Relaxed point defects in HgCuBeGaTe4 (I-4)

Each is one defect in a periodic cell, named by the atoms that it adds and removes. Nearby atoms may have rearranged, and its site needn't be the most stable one. Unless it was free, the lattice is the bulk crystal's, which may come from another functional.

One interstitial H atom (Be6Cu6Ga6HHg6Te24, charge +1), loosely relaxed in r2SCAN+rVV10:
49
Lattice="2.9944 -8.9833 -6.1137 2.9944 8.9833 -6.1137 8.9833 -2.9944 6.1137" pbc="T T T"
Be 5.962 -3.081 -9.253
Te 7.422 -1.62 -7.794
Te 4.655 -4.518 -7.742
Te 4.667 1.518 -7.736
H 5.87 -0.894 -7.323
Cu 5.945 -6.005 -6.141
Cu 5.976 0.042 -6.079
Hg 9.098 -3.157 -5.859
Te 4.457 -7.286 -4.52
Te 7.369 -4.729 -4.453
Te 13.422 -4.696 -4.5
Te 4.499 -1.323 -4.482
Te 10.537 -1.283 -4.464
Te 7.463 1.316 -4.481
Te 4.515 4.636 -4.548
Ga 6.005 -8.873 -3.113
Be 2.988 -5.941 -3.073
Be 2.97 0.013 -3.063
Be 8.97 -5.993 -3.044
Ga 5.981 -2.972 -3.011
Ga 11.987 -3.005 -3.032
Be 8.972 -0.006 -3.036
Ga 5.942 2.986 -3.042
Ga 11.947 3.015 -3.046
Te 10.275 -10.445 -1.611
Te 7.659 -7.497 -1.583
Te 10.277 -4.455 -1.61
Te 4.286 -4.438 -1.604
Te 1.664 -1.514 -1.621
Te 7.66 -1.513 -1.59
Te 4.281 1.515 -1.609
Te 10.276 1.534 -1.607
Te 7.635 4.475 -1.628
Cu 8.982 -8.981 -0.002
Hg 5.965 -5.953 -0.002
Hg 11.949 -5.996 -0.006
Cu 2.971 -2.976 -0.009
Cu 8.954 -3.012 0.003
Hg 5.962 0.002 0.016
Hg 11.891 -0.027 0.025
Cu 8.941 2.994 -0.012
Hg 11.931 5.963 -0.015
Te 10.416 -7.654 1.625
Te 7.476 -4.291 1.632
Te 4.41 -1.667 1.625
Te 10.399 -1.701 1.631
Te 7.484 1.688 1.619
Be 5.959 -2.963 3.057
Ga 8.951 0.007 3.059

One interstitial H atom (Be6Cu6Ga6HHg6Te24, charge -1), loosely relaxed in r2SCAN+rVV10:
49
Lattice="2.9944 -8.9833 -6.1137 2.9944 8.9833 -6.1137 8.9833 -2.9944 6.1137" pbc="T T T"
Ga 8.972 0.03 -9.041
Te 7.292 -1.489 -7.795
Te 4.745 1.415 -7.789
Te 4.69 -4.466 -7.477
Hg 3.051 2.864 -6.203
Hg 8.932 -2.884 -6.125
Cu 6.075 -0.033 -6.137
Hg 8.968 3.006 -6.072
Cu 5.963 6.015 -6.085
Cu 6.066 -6.012 -6.006
Te 13.374 -4.644 -4.592
Te 4.539 -7.306 -4.462
Te 4.563 -1.263 -4.458
Te 10.531 -1.287 -4.485
Te 7.445 1.319 -4.467
Te 4.478 4.62 -4.542
Te 7.49 -4.62 -4.441
Be 2.293 5.256 -3.588
Be 3.023 -5.968 -3.066
Ga 11.986 -3.002 -3.083
Be 8.987 -5.937 -3.017
Ga 5.993 -2.968 -3.007
Be 3.011 0.005 -3.026
Be 8.999 0.022 -3.044
Ga 5.969 3.029 -3.047
Ga 11.959 3.01 -3
Te 10.368 -10.33 -1.742
Te 7.696 -7.454 -1.571
Te 4.297 -4.438 -1.582
Te 10.317 -4.425 -1.589
Te 1.664 -1.49 -1.579
Te 7.672 -1.488 -1.574
Te 10.279 1.525 -1.563
Te 4.309 1.55 -1.587
Te 7.622 4.535 -1.647
Cu 8.869 3.049 -0.067
Hg 11.905 -11.845 -0.045
Cu 9.023 -9.006 -0.043
Cu 8.971 -2.989 0.023
Hg 11.903 -5.902 0.14
Hg 5.931 -0.023 0.06
Te 7.508 -4.294 1.649
Te 10.494 -1.718 1.621
Te 7.433 1.76 1.597
Te 10.415 -7.675 1.658
Te 4.413 -1.665 1.672
H 10.407 1.363 1.825
Ga 9.307 0.335 2.852
Be 6.006 -2.927 3.083

One interstitial H atom (Be6Cu6Ga6HHg6Te24, atomic moments summing to 0.6 μB), relaxed in r2SCAN+rVV10:
49
Lattice="2.9944 -8.9833 -6.1137 2.9944 8.9833 -6.1137 8.9833 -2.9944 6.1137" pbc="T T T"
Be 5.961 -3.077 -9.213
Te 4.642 -4.532 -7.736
Te 7.407 -1.69 -7.722
Te 4.672 1.565 -7.693
H 5.934 -0.509 -7.625
Cu 5.933 -6.03 -6.147
Hg 14.919 -3.026 -6.101
Cu 5.998 0.028 -6.124
Hg 8.953 3.011 -6.105
Hg 9.17 -3.175 -5.799
Te 4.46 -7.298 -4.493
Te 7.367 -4.751 -4.466
Te 13.451 -4.722 -4.465
Te 4.501 -1.317 -4.516
Te 10.523 -1.216 -4.453
Te 7.468 1.292 -4.485
Te 4.5 4.691 -4.524
Ga 5.974 -8.953 -3.054
Be 2.997 -5.958 -3.06
Be 8.955 -6.015 -3.052
Be 2.971 -0.009 -3.075
Ga 5.947 2.99 -3.064
Ga 5.979 -2.974 -3.038
Ga 11.975 -2.984 -3.031
Be 8.961 0.006 -3.041
Ga 11.956 2.999 -3.043
Be 8.957 5.997 -3.046
Te 10.261 -10.462 -1.601
Te 7.659 -7.492 -1.594
Te 10.239 -4.491 -1.619
Te 4.293 -4.443 -1.613
Te 1.666 -1.504 -1.617
Te 7.654 -1.509 -1.603
Te 4.264 1.493 -1.621
Te 10.261 1.526 -1.604
Te 7.664 4.472 -1.61
Cu 8.984 -8.96 -0.015
Hg 11.935 -5.989 -0.011
Cu 2.972 -2.98 -0.022
Cu 8.931 -3.027 -0.017
Hg 5.938 -0.011 0.025
Cu 8.969 2.996 0.01
Hg 11.879 0.008 0.076
Te 10.443 -7.676 1.632
Te 7.472 -4.301 1.638
Te 4.422 -1.706 1.638
Te 10.39 -1.729 1.621
Te 7.485 1.68 1.612
Ga 8.942 -0.015 3.065
